Relaxed surfaces of TiO2 (C2/m)

Miller indices refer to the conventional cell with roughly a = 28.8 Å, b = 3.7 Å, c = 19.4 Å, beta = 98.8°. A slab's termination, or an adsorbate's site, needn't be the most stable one. Unless it was free, the lattice is the bulk crystal's, which may come from another functional.

A (100) slab (52 O and 26 Ti atoms), relaxed in r2SCAN:
78
Lattice="3.7399 0 0 0 19.4477 0 0 0 27.4185" pbc="T T F"
O 0 5.056 7.455
O 1.87 7.26 7.704
Ti 0 6.8 7.969
O 0 8.88 8.053
O 1.87 0.033 8.418
Ti 1.87 9.222 8.483
O 0 2.234 8.658
O 1.87 11 8.737
Ti 1.87 1.764 8.993
Ti 0 4.19 9.08
O 1.87 3.794 9.164
O 0 14.396 9.394
O 1.87 16.61 9.607
O 0 6.174 9.654
Ti 0 16.127 9.938
Ti 1.87 18.574 10.009
O 0 18.175 10.095
O 1.87 9.071 10.272
O 1.87 1.107 10.643
Ti 1.87 11.128 10.601
O 0 11.535 10.73
O 1.87 13.079 11.013
Ti 0 13.511 11.007
O 0 4.152 11.189
Ti 0 6.025 11.625
O 0 15.483 11.597
O 1.87 6.436 11.685
O 0 8.004 12.024
Ti 1.87 8.414 12.126
O 1.87 18.554 12.102
O 1.87 10.302 12.447
Ti 1.87 0.991 12.66
O 0 1.41 12.661
O 1.87 2.968 12.941
Ti 0 3.381 12.971
O 0 13.501 13.068
O 0 5.305 13.387
Ti 0 15.371 13.631
O 1.87 15.784 13.592
O 0 17.357 13.826
Ti 1.87 17.77 13.788
O 1.87 8.388 14.031
O 1.87 0.192 14.351
Ti 1.87 10.312 14.447
O 0 10.725 14.478
O 1.87 12.283 14.757
Ti 0 12.702 14.759
O 0 3.391 14.971
Ti 0 5.279 15.292
O 0 14.586 15.317
O 1.87 5.689 15.395
O 0 7.257 15.734
Ti 1.87 7.668 15.793
O 1.87 17.657 15.822
O 1.87 9.541 16.229
Ti 1.87 0.182 16.412
O 0 0.614 16.405
O 1.87 2.158 16.688
Ti 0 2.565 16.818
O 0 12.586 16.775
O 0 4.622 17.147
O 1.87 14.965 17.324
Ti 0 14.567 17.409
Ti 1.87 17.013 17.48
O 1.87 7.519 17.764
O 0 16.53 17.812
O 1.87 18.745 18.024
Ti 1.87 9.503 18.338
O 0 9.899 18.255
Ti 0 11.929 18.426
O 0 2.693 18.681
O 1.87 11.459 18.761
Ti 0 4.471 18.936
O 0 13.66 19.001
O 1.87 4.813 19.365
Ti 1.87 6.893 19.449
O 0 6.433 19.715
O 1.87 8.637 19.964

A (11-2) slab (156 O and 78 Ti atoms), relaxed in r2SCAN:
234
Lattice="14.5201 0 0 -3.5325 20.5349 0 0 0 24.021" pbc="T T F"
O 3.286 5.504 7.343
O 3.22 16.362 7.333
O 6.736 17.712 7.321
O 6.748 1.325 7.361
O 10.539 2.653 7.427
O 6.82 6.798 7.358
O 10.573 8.159 7.423
O -0.517 9.449 7.444
O 3.207 10.96 7.371
O 6.753 12.227 7.379
O 10.351 13.712 7.442
O 3.119 0.065 7.459
O -0.485 15.093 7.451
O 5.756 4.128 8.013
O 5.86 9.683 8.022
O 5.657 15.005 7.999
O 2.112 19.171 7.986
O 9.068 0.09 8.106
O 2.339 2.813 8.119
O 9.178 5.56 8.131
O 2.339 8.509 8.096
O 9.407 11.039 8.053
O -1.559 12.417 8.089
O 2.045 13.758 8.059
O 9.092 16.25 8.091
Ti 3.764 3.983 8.238
Ti 3.687 14.844 8.24
Ti 7.23 16.201 8.21
O -1.266 17.854 8.178
Ti 7.25 5.295 8.275
Ti 3.962 9.573 8.286
Ti 7.48 10.803 8.277
Ti 11.005 12.252 8.281
Ti 0.04 13.573 8.281
Ti 0.135 19.08 8.279
Ti 3.602 20.33 8.264
Ti 10.572 1.065 8.352
Ti 10.653 6.589 8.362
Ti 0.566 8.263 8.357
O 7.885 20.002 8.538
O 11.547 5.01 8.577
O 0.964 6.514 8.553
O 8.099 3.452 8.716
Ti 2.849 6.606 8.73
O 4.538 7.678 8.726
Ti 6.44 7.945 8.747
O 8.145 8.945 8.723
O 0.77 11.663 8.702
Ti 2.905 17.484 8.735
O 4.442 18.538 8.708
Ti 6.42 18.847 8.72
Ti 6.522 2.475 8.772
Ti 10.12 3.834 8.788
Ti 10.085 9.336 8.773
O 11.709 10.346 8.768
Ti -0.935 10.646 8.784
Ti 2.628 12.021 8.756
O 4.345 13.027 8.757
Ti 6.198 13.271 8.773
Ti 9.593 14.694 8.85
Ti 3.014 1.289 8.855
O 4.57 2.147 8.924
O 7.868 14.278 8.938
Ti -0.569 16.33 8.859
O 1.002 17.139 8.919
O 3.449 4.945 9.725
O 3.418 15.777 9.728
O 6.884 17.148 9.702
O 6.882 0.707 9.764
O 10.571 2.125 9.839
O 6.922 6.214 9.755
O 10.629 7.625 9.845
O 3.536 10.438 9.773
O 7.054 11.653 9.767
O 10.627 13.029 9.803
O -0.191 14.398 9.808
O -0.041 19.949 9.817
O -0.11 9.046 9.853
O 2.434 1.47 10.784
O 6.295 2.888 10.8
O 9.868 4.278 10.793
O 2.639 7.021 10.809
O 6.253 8.371 10.794
O 9.87 9.764 10.789
O -1.055 11.09 10.805
O 2.542 12.458 10.784
O 6.077 13.697 10.817
O 9.909 15.222 10.771
O -1.115 16.505 10.791
O 2.724 17.933 10.806
O 6.241 19.293 10.793
Ti 6.622 1.186 11.715
Ti 10.139 2.449 11.729
O 1.68 4.211 11.739
Ti 3.137 5.345 11.665
Ti 6.686 6.687 11.71
O 8.639 7.085 11.749
Ti 10.169 7.966 11.725
Ti -0.023 9.54 11.747
Ti 3.415 10.917 11.722
Ti 6.946 12.196 11.737
O 8.823 12.535 11.731
Ti 10.534 13.59 11.731
O -2.093 13.856 11.721
Ti -0.439 14.873 11.741
O 1.498 15.247 11.738
Ti 3.178 16.269 11.706
Ti 6.786 17.64 11.652
O 8.653 17.763 11.725
O -1.923 19.206 11.737
Ti -0.491 20.361 11.698
O 5.081 0.166 11.809
O 8.594 1.593 11.791
O 5.143 5.641 11.772
O 1.691 9.949 11.813
O 5.26 11.171 11.775
O 5.108 16.536 11.768
O 4 3.525 12.23
O 7.513 4.952 12.212
O 3.801 14.482 12.246
O 7.37 15.703 12.208
O 3.918 20.011 12.249
O 10.914 0.907 12.282
Ti 2.455 2.669 12.292
Ti 5.971 3.931 12.306
Ti 9.552 5.291 12.323
O 10.984 6.446 12.284
O 0.408 7.89 12.296
O 3.953 9.116 12.253
Ti 5.883 9.384 12.315
O 7.563 10.405 12.283
Ti 9.5 10.78 12.28
O 11.154 11.796 12.3
Ti -1.473 12.063 12.29
O 0.238 13.117 12.29
Ti 2.115 13.457 12.284
Ti 5.646 14.736 12.299
Ti 9.084 16.113 12.274
Ti -1.108 17.686 12.296
O 0.422 18.567 12.272
Ti 2.375 18.966 12.311
Ti 2.275 8.012 12.369
Ti 5.924 20.308 12.356
O 2.725 0.84 13.228
O 6.299 2.23 13.221
O 10.16 3.647 13.237
O 2.82 6.36 13.228
O 6.337 7.72 13.215
O 10.176 9.147 13.23
O 2.984 11.955 13.204
O 6.519 13.195 13.237
O 10.116 14.563 13.216
O -0.809 15.889 13.232
O 2.808 17.281 13.227
O 6.422 18.631 13.212
O -0.848 10.43 13.25
O 2.022 2.993 14.182
O 9.103 5.704 14.204
O 9.252 11.255 14.213
O -1.566 12.624 14.218
O 5.525 15.215 14.248
O 9.171 16.606 14.168
O -1.568 18.027 14.176
O 9.145 0.173 14.296
O 5.712 4.41 14.257
O 2.177 8.504 14.319
O 5.644 9.875 14.293
O 2.007 14 14.254
O 2.139 19.438 14.266
O 8.023 2.971 15.097
O 8.059 8.514 15.102
O 1.193 11.375 15.083
Ti 2.473 1.284 15.233
Ti 6.071 2.643 15.249
Ti 9.58 3.829 15.166
Ti 9.63 9.323 15.162
Ti -0.532 10.958 15.171
Ti 2.863 12.381 15.248
Ti 9.996 15.007 15.237
Ti -1.024 16.317 15.248
O 4.494 1.666 15.305
Ti 2.641 6.806 15.301
O 4.619 7.114 15.313
Ti 6.156 8.168 15.286
O 4.716 12.625 15.264
Ti 6.433 13.631 15.265
O 8.291 13.989 15.319
O 11.872 15.306 15.253
O 0.916 16.708 15.298
Ti 2.621 17.707 15.274
O 4.523 17.975 15.295
Ti 6.212 19.047 15.291
O 1.047 0.107 15.444
O 1.176 5.651 15.483
O 8.097 19.139 15.468
Ti 2.022 4.052 15.669
Ti 8.926 6.573 15.742
Ti 9.021 12.079 15.74
Ti -1.944 13.4 15.74
Ti 1.581 14.849 15.744
Ti 5.099 16.079 15.735
Ti 8.495 17.39 15.664
Ti -1.592 19.064 15.659
Ti 1.811 20.358 15.746
Ti 8.829 1.134 15.783
Ti 5.459 5.323 15.757
O 10.327 7.798 15.843
Ti 1.831 9.451 15.811
Ti 5.374 10.809 15.781
O 10.254 2.305 15.902
O 3.525 5.027 15.915
O -0.031 9.403 15.93
O 10.62 13.236 15.932
O 6.722 17.143 15.925
O -0.117 20.092 15.89
O 6.838 0.989 16.008
O 6.949 6.482 16.035
O 3.404 10.648 16.022
O 7.016 11.895 15.962
O -0.346 14.613 15.968
O 3.201 15.97 15.999
O 2.054 2.465 16.594
O 9.474 5.052 16.562
O 9.547 10.56 16.57
O -1.29 11.94 16.579
O 2.308 13.426 16.642
O 5.854 14.693 16.65
O 9.578 16.203 16.577
O -1.512 17.494 16.598
O 5.845 3.792 16.66
O 2.325 7.941 16.7
O 5.841 9.29 16.688
O 2.241 18.854 16.663
O 5.775 20.149 16.678

A (201) slab (52 O and 26 Ti atoms), relaxed in r2SCAN:
78
Lattice="3.7399 0 0 -1.87 25.6936 0 0 0 28.7351" pbc="T T F"
O 1.87 12.543 7.278
Ti 0 12.264 7.769
O 0 10.6 8.376
O 0 12.812 9.501
O 1.87 17.778 9.504
O 0 22.984 9.673
Ti 0 10.872 10.217
O 1.87 20.88 10.229
O 0 15.701 10.259
O 1.87 10.591 10.491
Ti 1.87 16.221 10.456
Ti 0 21.401 10.496
Ti 1.87 18.992 10.87
O 0 19.386 10.884
O 0 9.052 11.034
O 1.87 14.27 11.024
O 1.87 24.571 11.057
Ti 0 13.892 11.173
Ti 0 24.093 11.171
Ti 1.87 8.855 11.58
O 0 12.059 11.873
O 1.87 17.231 11.92
O 0 22.34 12.046
O 1.87 7.143 12.149
O 1.87 19.486 12.915
O 0 14.259 13.06
O 0 24.579 13.164
O 1.87 9.316 13.302
O 0 3.97 13.417
Ti 0 12.435 13.709
Ti 1.87 17.68 13.916
O 1.87 1.887 14.039
Ti 1.87 7.39 13.982
O 1.87 12.104 13.974
O 0 17.267 13.979
O 1.87 22.434 14.083
Ti 0 22.836 14.092
O 0 7.036 14.206
Ti 0 2.393 14.309
Ti 1.87 20.429 14.426
O 1.87 15.786 14.529
Ti 0 25.68 14.643
O 0 0.388 14.652
O 0 20.935 14.696
Ti 0 5.142 14.819
O 1.87 5.556 14.756
O 0 10.718 14.761
Ti 0 15.432 14.753
Ti 1.87 10.388 15.026
O 1.87 18.852 15.318
O 0 13.506 15.433
O 0 23.937 15.571
O 1.87 8.563 15.675
O 0 3.337 15.82
O 0 15.68 16.586
O 1.87 0.482 16.689
O 0 5.592 16.815
O 1.87 10.763 16.862
Ti 0 13.967 17.155
Ti 1.87 8.931 17.562
Ti 0 24.423 17.564
O 0 8.552 17.711
O 1.87 13.771 17.701
O 1.87 23.945 17.678
O 1.87 3.437 17.851
Ti 0 3.831 17.866
Ti 1.87 1.421 18.239
O 0 12.232 18.244
Ti 0 6.602 18.279
O 0 1.943 18.506
O 1.87 7.122 18.476
Ti 1.87 11.95 18.518
O 0 25.532 19.062
O 0 5.044 19.232
O 1.87 10.01 19.234
O 1.87 12.222 20.359
Ti 1.87 10.559 20.967
O 0 10.28 21.457

A (31-2) slab (208 O and 104 Ti atoms), relaxed in r2SCAN:
312
Lattice="15.4534 0 0 -5.1294 20.1953 0 0 0 29.6146" pbc="T T F"
O -0.604 8.243 7.498
O -0.823 13.856 7.636
O -1.294 19.311 7.895
O 3.58 4.537 8.02
O -1.597 11.034 8.02
O 3.192 10.033 8.287
O -2.026 16.474 8.259
Ti 0.542 7.101 8.427
O 2.656 15.395 8.435
O 2.715 1.742 8.452
O 2.351 7.411 8.473
Ti -0.328 12.336 8.476
O 7.293 0.651 8.675
O 0.978 5.366 8.748
O 1.675 12.64 8.735
Ti -0.799 17.783 8.73
Ti -1.013 9.505 8.796
Ti 3.982 3 8.925
O 6.899 6.084 8.923
O 1.182 18.039 8.905
Ti -1.386 14.964 9.04
O 0.516 10.422 9.133
O 5.955 3.306 9.188
Ti 3.719 8.556 9.224
O 6.406 11.514 9.155
Ti 3.316 0.24 9.288
Ti 2.756 5.529 9.315
Ti 3.067 13.87 9.334
O 5.936 16.987 9.298
O 5.611 8.824 9.438
O 0.054 15.891 9.497
Ti 2.279 10.955 9.58
O 5.016 14.158 9.569
Ti 2.469 19.287 9.553
O 4.751 1.196 9.731
O 10.848 2.253 9.667
Ti 7.256 4.555 9.825
O 4.316 6.702 9.79
Ti 1.908 16.386 9.787
O 10.452 7.728 9.925
O -0.172 7.77 9.906
O 4.356 19.732 9.877
O -0.989 13.041 9.963
Ti 6.649 1.678 10.06
O 9.141 4.961 10.107
Ti 6.999 10.064 10.1
O 3.738 12.084 10.051
O 9.738 13.298 10.122
Ti 6.362 15.471 10.192
O 3.322 17.546 10.151
O -1.387 18.525 10.238
O 3.266 3.827 10.345
Ti 6.121 7.103 10.25
O 8.889 10.452 10.326
O 8.118 2.761 10.415
Ti 10.81 0.606 10.489
O -1.913 9.451 10.544
Ti 5.521 12.449 10.459
O 8.185 15.676 10.547
O 7.714 8.236 10.647
O 2.904 9.272 10.631
Ti 5.208 18.004 10.647
Ti 10.406 6.091 10.752
O 2.356 14.647 10.768
O -2.376 14.961 10.799
O 6.585 19.264 10.828
O 2.305 0.241 11.031
Ti 10.03 3.292 10.958
Ti 10.218 11.785 10.976
O 6.976 13.574 11.026
O 1.802 20.062 11.002
O 11.359 4.59 11.144
Ti 9.506 8.747 11.174
O 6.56 5.34 11.254
O 2.099 5.774 11.314
O 12.128 12.116 11.276
Ti 8.619 14.142 11.382
O 6.218 10.793 11.51
O 1.589 11.183 11.523
O 10.979 9.918 11.56
O 5.602 16.257 11.621
Ti -0.866 8.009 11.685
Ti -1.81 13.269 11.722
O -3.598 17.513 11.678
O 1.235 16.648 11.759
O 1.149 2.85 11.9
O 10.39 1.556 11.987
O 5.939 1.924 11.993
Ti 12.727 10.366 12.005
Ti -2.274 18.755 11.951
Ti 2.511 4.06 12.155
O -0.46 6.373 12.242
O 9.907 7.005 12.227
O 5.503 7.375 12.21
O 0.694 8.564 12.312
O 0.073 13.799 12.281
O -1.113 11.551 12.373
O 9.436 12.417 12.41
O 4.901 12.711 12.433
Ti -2.825 16.014 12.361
Ti 2.313 9.65 12.515
Ti 1.875 1.33 12.592
Ti 1.632 14.943 12.631
O 4.563 18.278 12.607
O -0.346 19.235 12.567
O -1.401 17.004 12.716
Ti 6.215 0.183 12.843
O 4.419 4.495 12.763
Ti 1.325 6.651 12.805
O 3.328 2.29 12.911
O 9.302 3.582 12.883
Ti 0.659 12.071 12.91
O -2.131 8.712 12.962
O 4.077 10.024 13.024
Ti 5.841 5.658 13.093
O 2.885 7.85 13.106
O 8.861 9.04 13.12
O -2.557 14.155 13.158
O 3.482 15.352 13.178
Ti 0.467 17.56 13.209
O 2.259 13.197 13.28
O 8.417 14.53 13.348
O 8.079 0.729 13.387
Ti 5.618 11.191 13.41
O -2.93 19.686 13.417
Ti 5.208 2.851 13.462
Ti 5.044 16.598 13.492
O 1.9 18.714 13.519
Ti 9.51 1.716 13.732
O 1.821 4.971 13.654
O 7.664 6.196 13.683
Ti 4.693 8.283 13.662
O 6.648 3.971 13.787
Ti 3.989 13.615 13.829
O 1.487 10.53 13.919
O 12.219 10.694 13.907
O 7.389 11.654 13.915
Ti 9.083 7.205 13.994
O 6.25 9.412 14.064
O 0.868 15.824 14.075
O -3.784 16.078 14.099
O 6.794 16.877 14.072
Ti 3.786 19.179 14.098
O 5.539 1.093 14.313
O 0.926 1.386 14.341
Ti 8.945 12.853 14.285
O 5.607 14.72 14.257
O 10.264 0.209 14.396
Ti 8.576 4.467 14.377
O 5.089 6.559 14.53
Ti 8.067 9.933 14.557
O 9.894 5.725 14.654
O 0.713 6.904 14.698
O 10.755 13.27 14.683
Ti 7.221 15.26 14.73
O 4.782 12.02 14.822
O 0.111 12.337 14.793
Ti 13.126 9.097 14.885
O 9.592 11.086 14.932
O 4.18 17.453 14.916
O 10.453 18.631 14.961
Ti -3.174 14.424 15.057
O -0.196 17.798 15.084
O -0.241 3.953 15.219
Ti -3.683 19.889 15.238
O 9.097 2.775 15.273
O 4.484 3.069 15.302
Ti 11.402 11.504 15.33
O -0.713 9.636 15.358
Ti 1.107 5.178 15.516
O -1.901 7.479 15.543
O 8.677 8.278 15.515
O 4.026 8.533 15.54
O -1.356 14.944 15.55
Ti -4.19 17.151 15.621
O -2.496 12.703 15.7
O 8.128 13.662 15.708
O 3.407 13.827 15.695
O 3.375 0.19 15.828
Ti 0.904 10.742 15.786
Ti 0.513 2.446 15.883
O -2.771 18.161 15.931
Ti 0.201 16.074 15.953
O 3.073 19.386 15.96
O 2.993 5.643 16.096
Ti -0.15 7.759 16.122
Ti 4.815 1.311 16.153
O 1.944 3.432 16.228
O 7.823 4.671 16.197
Ti -0.724 13.165 16.205
O 11.93 9.827 16.267
O 2.635 11.16 16.334
Ti 4.426 6.796 16.405
O 1.412 9.005 16.436
O 7.45 10.202 16.456
O 11.486 15.317 16.495
O 2.008 16.506 16.509
Ti -0.948 18.699 16.522
O 0.816 14.333 16.591
O 0.721 0.58 16.732
O 6.695 1.871 16.703
Ti 4.235 12.286 16.705
O 7.025 15.645 16.653
Ti 3.807 3.979 16.772
Ti 3.569 17.706 16.809
O 6.295 7.353 16.898
O 0.474 19.861 16.852
Ti 8.148 2.831 17.023
O 5.239 5.121 17.047
O 0.33 6.079 17.008
Ti 3.261 9.413 16.984
Ti 2.58 14.707 17.099
O -0.008 11.645 17.181
O 10.911 11.94 17.204
O 6.007 12.806 17.242
Ti 7.718 8.342 17.254
O 4.821 10.557 17.333
O 4.2 15.792 17.302
O -0.609 16.982 17.405
O 10.439 17.351 17.388
O 5.353 17.984 17.373
Ti 7.512 0.102 17.46
O 4.084 2.237 17.621
O -0.367 2.606 17.628
Ti 7.62 13.99 17.61
O 8.874 1.312 17.714
Ti 7.168 5.601 17.664
O 8.492 6.843 17.937
O 3.659 7.709 17.856
Ti 6.704 11.088 17.893
Ti 5.759 16.347 17.929
O -0.709 8.099 17.994
O 3.304 13.174 18.091
O -1.325 13.563 18.105
O 9.368 14.439 18.054
Ti 11.728 10.215 18.232
O 8.218 12.241 18.339
O 2.794 18.582 18.3
Ti 10.841 15.61 18.441
O -1.666 19.017 18.36
O 8.988 19.767 18.471
O 7.717 3.92 18.584
O 3.091 4.294 18.613
O -2.082 10.783 18.589
Ti 10.129 12.572 18.639
Ti -0.007 0.87 18.656
O 13.761 5.093 18.786
O 7.27 9.396 18.816
O 2.537 9.71 18.846
Ti 9.941 18.266 18.863
Ti -0.314 6.352 18.968
O 1.99 15.084 18.984
O -2.82 16.12 18.968
Ti -0.788 3.555 19.125
O 12.162 8.681 19.068
O 6.806 14.906 19.07
O 1.905 1.4 19.199
Ti -0.628 11.908 19.156
O 6.757 0.334 19.27
O 11.458 13.905 19.289
O 6.28 5.832 19.377
Ti -1.469 8.885 19.422
Ti -1.228 17.254 19.364
O 1.571 6.811 19.463
O 10.609 11.059 19.493
Ti -2.106 14.292 19.515
O -4.248 19.395 19.508
Ti 3.374 2.483 19.555
O 1.156 12.272 19.563
O 0.537 4.624 19.737
O 5.882 11.316 19.652
O 5.065 16.586 19.708
O 9.895 16.629 19.689
Ti 2.986 7.971 19.827
O 0.577 17.655 19.824
Ti -2.362 19.802 19.79
O 14.628 1.909 19.948
O 5.272 2.965 19.884
O -0.122 10.199 20.046
Ti 2.614 13.401 20.035
Ti 2.424 5.07 20.061
O 4.839 8.466 20.118
O -0.717 15.533 20.177
Ti 6.707 3.921 20.327
O -1.043 7.369 20.316
Ti 1.827 10.487 20.281
Ti 2.138 18.828 20.299
O 4.067 0.856 20.426
Ti 1.175 15.801 20.39
O -1.513 12.842 20.459
O 4.377 13.935 20.481
Ti 6.279 9.393 20.575
Ti 6.041 1.161 20.69
O 3.711 6.318 20.709
O -2.006 18.272 20.692
Ti 5.907 14.851 20.819
O 2.73 3.511 20.94
Ti 5.692 6.573 20.885
O 3.219 11.716 20.879
O 3.915 18.991 20.867
Ti 5.222 12.02 21.139
O 2.542 16.946 21.141
O 7.308 2.419 21.162
O 2.237 8.961 21.179
Ti 4.351 17.256 21.188
O 1.702 14.324 21.327
O 6.919 7.883 21.355
O 6.49 13.323 21.595
O 1.313 19.82 21.595
O 6.188 5.046 21.719
O 5.716 10.501 21.978
O 5.497 16.113 22.116

A (001) slab (52 O and 26 Ti atoms), relaxed in r2SCAN:
78
Lattice="3.7399 0 0 -1.87 14.3992 0 0 0 35.0838" pbc="T T F"
O 1.87 3.019 7.416
Ti 0 3.212 7.95
O 1.87 6.979 8.594
O 0 4.869 8.694
Ti 0 6.841 9.078
O 0 2.568 9.602
O 1.87 10.602 9.929
O 0 8.484 10.071
Ti 0 10.491 10.404
Ti 0 4.121 10.606
O 0 6.136 10.824
O 1.87 4.084 11.033
O 0 12.043 11.461
Ti 0 7.739 11.841
O 0 9.711 12.21
O 1.87 7.636 12.262
O 0 3.658 12.543
O 1.87 1.605 12.816
Ti 1.87 3.458 12.921
Ti 0 11.3 13.078
O 1.87 11.537 13.6
O 0 7.268 13.801
O 1.87 5.189 13.989
Ti 1.87 7.12 14.202
Ti 1.87 1.157 14.56
O 0 0.627 14.803
O 1.87 2.9 14.908
O 0 10.893 15.095
O 1.87 8.844 15.189
Ti 1.87 10.792 15.484
Ti 1.87 4.664 15.855
O 1.87 6.524 16.068
O 0 4.455 16.231
O 1.87 0.154 16.358
O 1.87 12.464 16.485
Ti 1.87 14.363 16.709
Ti 1.87 8.253 17.052
O 1.87 10.136 17.345
O 0 8.052 17.426
O 0 1.672 17.738
O 1.87 3.756 17.658
Ti 0 3.556 18.032
Ti 1.87 11.844 18.375
O 1.87 13.744 18.599
O 0 11.654 18.726
O 1.87 7.354 18.853
O 0 5.284 19.016
Ti 0 7.144 19.229
Ti 0 1.017 19.6
O 0 2.964 19.895
O 1.87 0.915 19.989
O 0 8.909 20.175
O 1.87 11.181 20.281
Ti 0 10.651 20.524
Ti 0 4.689 20.882
O 0 6.619 21.095
O 1.87 4.541 21.283
O 0 0.272 21.484
Ti 1.87 0.509 22.006
Ti 0 8.35 22.163
O 0 10.204 22.268
O 1.87 8.15 22.541
O 0 4.172 22.822
O 1.87 2.097 22.874
Ti 1.87 4.069 23.243
O 0 14.164 23.622
O 0 7.724 24.051
O 1.87 5.673 24.26
Ti 1.87 7.688 24.478
Ti 1.87 1.317 24.68
O 1.87 3.324 25.013
O 0 1.207 25.155
O 1.87 9.24 25.482
Ti 1.87 4.967 26.006
O 1.87 6.94 26.39
O 0 4.829 26.49
Ti 1.87 8.596 27.134
O 0 8.789 27.668

A (10-1) slab (104 O and 52 Ti atoms), relaxed in r2SCAN:
156
Lattice="3.7399 0 0 0 32.5321 0 0 0 33.5933" pbc="T T F"
O 0 28.073 7.395
O 1.87 9.846 7.865
Ti 1.87 27.854 7.919
Ti 0 10.031 8.316
O 0 11.91 8.254
O 0 24.072 8.425
O 1.87 26.165 8.588
O 1.87 6.127 8.902
Ti 1.87 24.2 8.908
O 0 8.21 9.217
Ti 0 6.294 9.375
O 0 20.386 9.607
O 1.87 28.423 9.594
O 1.87 22.475 9.791
Ti 0 12.262 10.001
Ti 1.87 20.533 10.081
O 1.87 2.233 10.247
O 0 4.473 10.213
O 0 10.463 10.232
O 1.87 12.762 10.288
Ti 1.87 26.82 10.537
Ti 0 2.691 10.568
O 0 16.682 10.731
O 1.87 24.794 10.677
O 1.87 18.785 10.962
O 0 26.868 10.966
Ti 0 8.64 11.088
O 0 6.745 11.206
Ti 1.87 16.856 11.211
O 1.87 8.811 11.486
Ti 1.87 23.074 11.624
O 0 13.021 11.906
O 1.87 21.114 11.877
O 0 23.218 12.035
O 1.87 15.118 12.118
Ti 0 4.975 12.204
O 0 3.129 12.289
Ti 1.87 13.208 12.257
O 1.87 27.406 12.441
O 1.87 5.195 12.576
Ti 1.87 19.348 12.812
Ti 0 27.616 12.815
O 0 29.458 12.799
O 0 9.36 12.968
O 1.87 17.415 13.02
O 1.87 11.45 13.182
O 0 19.522 13.183
Ti 1.87 9.487 13.374
O 1.87 23.761 13.517
O 0 25.815 13.796
Ti 0 23.948 13.898
Ti 1.87 15.69 13.996
O 0 5.701 14.06
O 1.87 13.762 14.178
O 1.87 7.79 14.334
O 0 15.811 14.384
Ti 1.87 5.765 14.482
Ti 0 29.822 14.577
O 1.87 19.875 14.772
O 0 22.143 14.785
O 0 28.059 14.82
O 1.87 30.342 14.841
Ti 1.87 12.047 15.037
Ti 0 20.387 15.026
O 1.87 10.088 15.247
O 1.87 4.199 15.485
O 0 12.12 15.452
Ti 0 26.224 15.707
O 0 24.373 15.828
O 1.87 16.353 15.915
O 1.87 26.461 16.049
Ti 1.87 8.45 16.155
O 1.87 6.472 16.425
Ti 0 16.079 16.431
O 0 30.647 16.454
O 0 8.507 16.58
O 1.87 0.213 16.779
O 0 20.719 16.815
Ti 0 22.551 16.836
Ti 1.87 30.913 16.758
O 1.87 12.425 17.013
O 1.87 22.818 17.139
Ti 1.87 4.853 17.162
O 0 14.46 17.168
Ti 0 12.482 17.438
O 0 27.003 17.544
O 0 4.579 17.678
O 1.87 29.092 17.766
Ti 1.87 27.241 17.886
O 1.87 8.812 18.141
O 0 16.734 18.109
O 0 10.844 18.346
Ti 1.87 0.545 18.567
Ti 0 8.885 18.557
O 0 1.057 18.821
O 0 23.122 18.752
O 1.87 25.405 18.773
O 1.87 31.321 18.808
Ti 1.87 23.643 19.017
Ti 0 15.168 19.111
O 1.87 5.121 19.21
O 0 13.142 19.259
O 0 7.17 19.415
O 1.87 15.231 19.534
Ti 0 5.242 19.598
Ti 1.87 29.517 19.695
O 1.87 27.65 19.797
O 0 29.703 20.076
Ti 0 11.446 20.219
O 1.87 1.41 20.41
O 0 9.482 20.412
O 0 3.517 20.573
O 1.87 11.572 20.625
Ti 0 1.585 20.781
O 1.87 24.007 20.794
Ti 1.87 25.848 20.779
O 0 15.737 21.017
O 0 26.058 21.152
Ti 0 7.724 21.336
O 1.87 17.803 21.304
Ti 1.87 15.958 21.389
O 0 5.815 21.475
O 1.87 30.246 21.558
O 1.87 7.911 21.687
O 0 32.351 21.717
Ti 0 30.39 21.969
O 0 12.121 22.107
Ti 0 4.076 22.382
O 1.87 14.187 22.388
Ti 1.87 12.292 22.506
O 0 2.147 22.631
O 1.87 26.596 22.627
O 1.87 4.25 22.862
O 0 28.671 22.917
Ti 1.87 18.241 23.025
Ti 0 26.645 23.057
O 0 8.171 23.305
O 0 18.699 23.346
O 1.87 10.47 23.362
O 1.87 16.459 23.38
Ti 0 0.399 23.512
Ti 1.87 8.67 23.592
O 0 30.989 23.802
O 1.87 0.546 23.986
O 0 25.041 23.999
Ti 1.87 14.638 24.218
O 1.87 12.722 24.376
O 0 14.805 24.691
Ti 0 29.264 24.685
O 0 27.299 25.005
O 1.87 29.393 25.168
O 1.87 9.022 25.339
Ti 1.87 10.901 25.277
O 0 11.087 25.728
Ti 0 25.61 25.674
O 1.87 25.392 26.198
